Relaxed structures: In0.8125Al0.1875As0.5P0.5/Hg0.4375Zn0.5625Se on MgSe(110)

Each layer is strained to the substrate's lattice, and an alloy is one quasirandom cell.

Bulk In0.8125Al0.1875As0.5P0.5, strained in its (110) plane (3 Al, 8 As, 13 In and 8 P atoms), relaxed in r2SCAN+rVV10:
32
Lattice="8.3919 0 0 0 11.868 0 0 0 8.3188" pbc="T T T"
P 2.189 10.413 0.918
As 2.187 4.526 1.027
P 6.205 4.545 1.011
Al 4.235 5.914 1.017
In 8.36 5.959 0.981
P 6.2 10.499 1.017
In 0.015 11.833 1.019
Al 4.183 11.792 0.969
As 4.196 1.343 3.003
In 6.298 2.961 3.036
As 4.217 7.352 3.008
In 2.14 8.946 3.032
P 8.38 1.458 3.089
In 2.083 2.907 3.079
As 8.377 7.475 3.103
In 6.255 8.996 3.08
In 8.365 0.016 5.212
As 2.09 4.402 5.217
As 6.306 4.43 5.224
In 4.183 5.954 5.225
P 6.299 10.386 5.211
In 0.02 6.011 5.278
As 2.091 10.296 5.306
In 4.218 11.835 5.261
P 8.376 1.486 7.303
In 2.13 2.865 7.325
P 0.094 7.568 7.32
In 6.308 8.942 7.313
P 4.208 1.372 7.397
In 6.257 2.916 7.361
As 4.111 7.449 7.396
Al 2.086 8.909 7.362

Bulk Hg0.4375Zn0.5625Se, strained in its (110) plane (7 Hg, 16 Se and 9 Zn atoms), relaxed in r2SCAN+rVV10:
32
Lattice="8.3919 0 0 0 11.868 0 0 0 8.2105" pbc="T T T"
Se 2.222 4.427 0.901
Se 6.289 10.246 0.91
Hg 4.237 0.073 0.952
Hg 8.346 0.066 0.963
Se 6.175 4.288 1.034
Zn 4.246 5.836 0.985
Hg 8.348 5.838 0.965
Se 2.099 10.383 1.036
Hg 2.101 2.978 3.143
Se 4.208 7.164 3.08
Se 4.325 1.502 3.192
Se 8.25 1.529 3.189
Zn 6.271 2.989 3.151
Se 0.002 7.28 3.193
Hg 2.146 8.851 3.202
Hg 6.265 8.88 3.187
Se 6.294 4.457 5.139
Zn 4.221 0.06 5.163
Zn 8.346 0.078 5.179
Zn 4.241 5.859 5.159
Zn 8.344 5.855 5.159
Se 2.094 10.663 5.16
Se 2.094 4.604 5.261
Se 6.275 10.525 5.282
Se 4.195 1.653 7.035
Se 8.261 7.423 7.036
Se 8.391 1.685 7.063
Zn 2.118 3.006 7.115
Zn 6.275 2.998 7.137
Hg 2.15 8.802 7.114
Zn 6.27 8.86 7.115
Se 4.347 7.296 7.168

A superlattice of the two layers (6 Al, 16 As, 14 Hg, 26 In, 16 P, 32 Se and 18 Zn atoms), relaxed in r2SCAN:
128
Lattice="8.3919 0 0 0 11.868 0 0 0 33.0585" pbc="T T T"
As 2.208 4.514 0.886
P 6.197 4.474 0.9
Al 4.271 5.886 0.935
P 6.188 10.477 0.906
In 8.348 0.002 1.048
In 8.342 5.867 0.98
Al 4.237 11.866 0.994
P 2.206 10.61 1.09
As 4.227 7.376 2.905
As 4.223 1.417 2.999
In 2.101 2.972 2.989
In 6.3 3.033 3.006
As 8.383 7.515 3.009
In 2.157 8.977 3.047
In 6.255 9.039 3.011
P 8.379 1.538 3.068
As 2.098 4.452 5.145
In 8.375 0.058 5.166
As 6.32 4.51 5.181
In 4.185 6.01 5.153
In 0.041 6.078 5.206
P 6.31 10.419 5.153
In 4.228 11.866 5.219
As 2.098 10.335 5.302
P 8.382 1.54 7.248
P 4.216 1.43 7.331
In 2.135 2.923 7.258
In 6.265 2.973 7.301
As 4.116 7.492 7.339
P 0.105 7.614 7.26
Al 2.092 8.956 7.343
In 6.315 8.98 7.258
In 8.364 6.003 9.233
P 2.197 10.471 9.197
Al 4.192 11.846 9.21
In 0.018 0.02 9.28
As 2.194 4.574 9.291
P 6.211 4.588 9.286
Al 4.245 5.96 9.283
P 6.205 10.552 9.273
As 4.201 1.39 11.236
In 2.089 2.945 11.339
In 6.298 3.005 11.317
As 4.225 7.406 11.274
As 8.378 7.554 11.326
In 2.153 9.003 11.304
In 6.25 9.065 11.347
P 8.382 1.501 11.357
In 4.213 0.016 13.483
In 8.381 0.05 13.477
As 2.096 4.484 13.451
As 6.308 4.518 13.482
In 4.184 6.036 13.512
In 0.026 6.066 13.47
P 6.297 10.44 13.501
As 2.102 10.329 13.591
P 4.202 1.547 15.502
P 0.003 1.565 15.529
P 0.095 7.579 15.51
In 6.284 8.877 15.519
In 2.111 2.964 15.553
In 6.289 2.967 15.579
Al 2.096 8.865 15.595
As 4.103 7.422 15.732
Hg 8.352 6.067 17.437
Hg 4.216 0.087 17.47
Hg 8.365 0.09 17.484
Se 2.088 10.236 17.583
Se 2.176 4.453 17.707
Zn 4.197 5.889 17.655
Se 6.296 10.27 17.74
Se 6.207 4.39 17.811
Se 4.32 1.404 19.836
Se 8.243 1.429 19.841
Zn 6.269 2.91 19.833
Se 4.197 7.114 19.819
Hg 2.091 2.862 19.881
Se 8.39 7.183 19.887
Hg 2.118 8.77 19.853
Hg 6.279 8.772 19.958
Zn 4.216 0.001 21.837
Zn 8.337 0.022 21.849
Se 6.286 4.371 21.833
Se 2.087 10.596 21.79
Zn 4.238 5.781 21.875
Zn 8.34 5.771 21.857
Se 2.093 4.525 21.965
Se 6.273 10.468 22.001
Se 4.188 1.567 23.737
Se 8.391 1.611 23.749
Se 8.256 7.357 23.726
Zn 2.118 2.933 23.818
Zn 6.269 2.919 23.828
Hg 2.139 8.762 23.771
Zn 6.269 8.802 23.834
Se 4.339 7.243 23.864
Se 2.22 4.367 25.797
Se 6.281 10.187 25.835
Hg 4.224 0.013 25.891
Se 6.167 4.225 25.925
Zn 4.242 5.778 25.873
Hg 8.345 5.777 25.866
Se 2.095 10.309 25.93
Hg 8.347 11.862 25.858
Hg 2.095 2.926 28.032
Zn 6.267 2.935 28.036
Se 4.201 7.095 27.973
Se 4.32 1.451 28.139
Se 8.246 1.48 28.078
Se 0.003 7.199 28.108
Hg 2.14 8.781 28.107
Hg 6.268 8.797 28.095
Zn 8.342 0.021 30.045
Se 6.286 4.384 30.037
Zn 4.231 5.788 30.044
Se 2.083 10.598 30.043
Zn 8.343 5.805 30.091
Zn 4.21 11.856 30.094
Se 2.093 4.515 30.17
Se 6.276 10.468 30.161
Se 8.271 7.473 31.929
Se 8.379 1.604 31.978
Se 4.318 7.336 32.01
Se 4.205 1.489 32.091
Zn 2.119 2.967 32.091
Zn 6.269 3.023 32.115
Zn 6.266 8.973 32.154
Hg 2.121 9.004 32.277
